Relaxed surfaces of OsSSe (R3)

Miller indices refer to the conventional cell with roughly a = 8.2 Å, c = 10.1 Å. A slab's termination, or an adsorbate's site, needn't be the most stable one. Unless it was free, the lattice is the bulk crystal's, which may come from another functional.

A (10-11) slab (8 Os, 8 S and 8 Se atoms), relaxed in r2SCAN with the first 12 atoms held:
24
Lattice="5.8099 0 0 0.0003 5.8099 0 0 0 24.4671" pbc="T T F"
Se 2.218 0.685 10.075
S 0.673 3.6 10.085
Os 2.878 2.977 10.741
Os 5.768 5.767 10.739
Se 5.104 2.218 11.467
S 3.6 5.113 11.454
Se 2.224 2.224 13.005
Se 0.686 5.104 13
Os 2.977 5.769 13.66
Os 5.769 2.878 13.758
S 5.114 0.673 14.382
S 3.605 3.605 14.387
Se 2.241 2.215 7.17
Se 0.711 5.095 7.171
Os 2.946 0.033 7.967
Os 0.016 2.949 8.061
S 5.118 0.713 8.549
S 3.623 3.64 8.559
Se 2.204 0.743 15.93
S 0.678 3.651 15.915
Os 5.704 0.042 16.432
Os 2.924 3.07 16.435
S 3.622 5.112 17.176
Se 5.085 2.226 17.294

A (10-11) slab (8 Os, 8 S and 8 Se atoms), relaxed in r2SCAN with the first 12 atoms held:
24
Lattice="5.8099 0 0 0.0003 5.8099 0 0 0 24.5015" pbc="T T F"
Se 2.224 2.224 10.12
Se 0.686 5.104 10.115
Os 2.977 5.769 10.775
Os 5.769 2.878 10.873
S 5.114 0.673 11.496
S 3.605 3.605 11.502
Se 2.219 0.686 13
S 0.673 3.6 13.01
Os 2.879 2.977 13.665
Os 5.768 5.768 13.664
Se 5.104 2.219 14.392
S 3.601 5.114 14.379
Se 2.187 0.695 7.152
S 0.709 3.619 7.267
Os 2.812 2.9 7.972
Os 0.003 5.678 7.965
Se 5.092 2.17 8.52
S 3.602 5.069 8.539
Se 2.223 2.161 15.993
Se 0.707 5.047 15.978
Os 3.052 5.674 16.466
Os 5.716 2.779 16.565
S 5.088 0.682 17.234
S 3.67 3.61 17.236

A (0001) slab (16 Os, 16 S and 16 Se atoms), relaxed in r2SCAN with the first 18 atoms held:
48
Lattice="8.2163 0 0 4.1081 7.1155 0 0 0 27.002" pbc="T T F"
S 4.108 2.372 11.37
Os 6.083 1.152 11.837
Os 2.064 1.272 11.837
Os 4.178 4.692 11.837
Os 8.216 4.744 11.761
Se 0 0 12.331
Se 7.132 2.981 13.103
Se 10.284 4.686 13.103
Se 7.232 6.563 13.103
S 5.076 0.577 13.899
S 2.07 2.431 13.899
S 5.178 4.108 13.899
S 0 0 14.724
Os 4.108 2.372 15.115
Os 8.286 2.32 15.191
Os 6.083 5.895 15.191
Os 10.28 6.016 15.191
Se 8.216 4.744 15.686
S 6.158 0.044 7.304
S 1.068 1.761 7.304
S 5.099 5.311 7.304
S 8.216 4.744 8.044
Os 0 0 8.32
Os 10.085 3.44 8.582
Os 6.153 3.777 8.582
Os 8.411 7.014 8.582
Se 4.108 2.372 8.893
Se 7.19 1.833 9.752
Se 11.25 5.311 9.752
Se 6.208 7.088 9.752
S 9.196 2.943 10.565
S 6.167 4.796 10.565
S 9.286 6.492 10.565
Se 3.072 0.588 16.494
Se 6.171 2.366 16.494
Se 3.082 4.161 16.494
S 6.227 0.121 17.234
S 1.1 1.662 17.234
S 4.998 5.332 17.234
S 8.216 4.744 18.003
Os 0 0 18.486
Os 10.037 3.435 18.526
Os 6.173 3.821 18.526
Os 8.439 6.974 18.526
Se 4.108 2.372 19.159
Se 7.931 2.283 19.693
Se 10.49 5.727 19.693
Se 6.228 6.221 19.693

A (11-20) slab (12 Os, 12 S and 12 Se atoms), relaxed in r2SCAN with the first 14 atoms held:
36
Lattice="5.8099 0 0 0.0006 8.2167 0 0 0 26.8064" pbc="T T F"
S 3.6 8.199 11.298
S 0.673 6.161 11.4
Os 2.878 6.184 12.304
Se 0.685 1.069 12.398
Os 2.976 2.006 12.394
S 5.113 3.021 12.4
Se 5.104 6.161 13.354
Se 2.218 4.093 13.454
S 3.605 0.99 14.438
Os 5.767 4.048 14.438
Se 2.224 7.253 14.438
Os 5.769 0.031 14.508
S 3.6 4.091 15.406
S 0.673 2.053 15.508
S 3.193 4.063 7.354
Se 0.565 5.204 8.224
S 5.051 7.093 8.336
Os 2.941 2.158 8.372
Os 2.993 6.003 8.41
Se 5.256 2.061 9.064
Se 2.161 8.193 9.276
Os 5.739 8.142 10.33
Se 2.237 3.13 10.383
Os 5.787 4.16 10.394
S 3.621 5.107 10.361
Os 2.844 2.092 16.425
Se 0.719 5.167 16.465
Os 3.006 6.101 16.489
S 5.144 7.147 16.453
Se 5.045 2.07 17.539
Se 2.388 8.199 17.756
Os 0.04 8.07 18.346
Os 5.771 4.274 18.506
S 3.508 5.055 18.518
Se 2.178 3.172 18.593
S 0.314 6.224 19.475

A (01-12) slab (12 Os, 12 S and 12 Se atoms), relaxed in r2SCAN with the first 14 atoms held:
36
Lattice="5.8099 0 0 0 8.2163 0 0 0 26.7838" pbc="T T F"
S 3.605 4.108 11.298
Se 0.686 6.148 11.377
Os 2.977 6.152 12.314
Se 5.104 1.084 12.361
Os 2.879 2.134 12.384
S 0.673 3.038 12.361
S 5.114 6.146 13.329
Se 2.224 0 13.453
S 3.601 3.14 14.4
Os 5.768 4.108 14.356
Se 2.219 5.092 14.402
Os 5.769 8.147 14.448
S 3.606 0 15.407
Se 0.686 2.04 15.485
S 3.276 0.108 7.353
Se 5.051 5.242 8.187
S 0.596 7.121 8.258
Os 3.175 1.994 8.426
Os 2.867 6.389 8.385
S 5.279 2.013 9.156
Se 2.141 4.129 9.225
Se 2.246 1.004 10.35
Os 5.724 4.055 10.296
S 3.631 7.231 10.316
Os 5.796 8.201 10.259
Os 2.956 2.029 16.424
Se 5.123 5.188 16.424
Os 2.895 6.265 16.477
S 0.699 7.168 16.464
S 5.07 2.019 17.462
Se 2.384 4.121 17.74
Os 0.035 4.094 18.359
Os 5.777 8.121 18.35
S 3.502 7.297 18.49
Se 2.18 0.957 18.552
Se 0.283 6.079 19.558

A (02-21) slab (16 Os, 16 S and 16 Se atoms), relaxed in r2SCAN with the first 18 atoms held:
48
Lattice="8.2163 0 0 -4.1081 7.116 0 0 0 27.0236" pbc="T T F"
S 2.07 5.92 11.352
Os 2.064 3.589 11.757
Os 4.108 7.046 11.813
Os 6.083 3.549 11.87
Os 0.07 7.101 11.887
Se 2.068 1.177 12.314
S 5.178 1.735 13.125
Se 0 3.631 13.121
S 5.076 5.302 13.099
Se 7.132 0.609 13.921
Se 3.124 4.175 13.899
S 0 5.887 13.918
S 2.07 1.176 14.706
Os -2.044 5.961 15.111
Os 4.108 2.303 15.167
Os 0.07 2.357 15.241
Os 1.974 5.921 15.225
Se -2.04 3.549 15.668
S -0.086 1.216 7.321
Se 2.419 3.395 7.268
Se -0.533 6.794 7.339
S -2.053 3.575 8.055
Os 1.836 1.11 8.468
Os 6.173 1.257 8.474
Os 0.084 4.643 8.52
Os 4.188 4.689 8.644
Se 2.104 5.938 8.962
Se 4.056 1.3 9.763
S 0.955 2.909 9.787
S -3.038 6.452 9.751
Se -1.011 1.783 10.561
S 4.1 3.552 10.571
Se -1.041 5.348 10.551
S 5.115 0.588 16.463
S 1.03 4.132 16.484
Se 4.106 5.957 16.487
Se 2.982 2.979 17.225
S -0.041 1.121 17.268
Se -0.954 6.592 17.259
S -2.008 3.552 18.029
Os 6.153 1.236 18.343
Os 0.047 4.66 18.432
Os 4.21 4.65 18.55
Os 1.825 1.224 18.624
Se 2.055 5.981 19.158
S -2.75 6.294 19.548
Se 4.156 2.056 19.707
S 0.872 2.967 19.698

A (10-14) slab (20 Os, 20 S and 20 Se atoms), relaxed in r2SCAN with the first 24 atoms held:
60
Lattice="8.2163 0 0 0 10.0629 0 0 0 26.867" pbc="T T F"
S 0.968 8.8 11.316
Se 3.024 1.27 11.367
S 6.178 0.485 11.934
Se 6.176 2.877 11.935
Os 6.083 6.675 11.935
S 4.108 7.981 11.902
Se 0 5.424 12.018
Os 2.064 6.789 11.975
S 1.07 2.066 12.493
Se 3.124 4.647 12.561
Os 0 0.024 13.061
Os 4.178 10.013 13.115
S 5.076 5.446 13.688
Se 7.132 7.978 13.739
Os 1.974 3.321 14.307
Os 6.172 3.434 14.347
S 0 4.627 14.274
S 2.07 7.193 14.306
Se 2.068 9.585 14.307
Se 4.108 2.07 14.39
Se 7.232 1.292 14.933
S 5.178 8.774 14.865
Os 4.108 6.733 15.433
Os 0.07 6.658 15.487
S 6.09 6.871 7.282
S 1.139 8.627 7.923
Os 8.077 6.851 8.35
Os 4.237 6.712 8.52
Se 7.227 4.526 8.931
S 5.076 2.061 9.014
S 0.026 1.27 9.519
Se 2.058 6.157 9.548
S 2.072 3.817 9.551
Se 4.109 8.82 9.59
Os 1.894 9.946 9.634
Os 6.149 0.213 9.692
S 5.176 5.43 10.098
Se 7.17 8.016 10.182
Os 4.113 3.366 10.635
Os 0.088 3.315 10.752
S 0.914 2.112 16.013
Se 3.084 4.582 16.107
S 4.095 1.228 16.581
S 6.216 3.885 16.645
Os 2.033 0.216 16.69
Se 6.176 6.244 16.665
Os 6.015 10.027 16.703
Se 8.207 8.881 16.858
S 1.071 5.338 17.149
Se 3.073 8.026 17.415
Os 4.31 3.184 17.796
Os 0.018 3.387 17.801
S 5.128 8.675 18.438
Se 6.411 1.733 18.511
Se 2.115 2.144 18.625
Os 1.786 6.406 18.903
Os 6.176 6.732 18.952
S 0.004 7.832 18.996
Se 4.116 5.306 19.164
Se 7.954 4.974 19.765
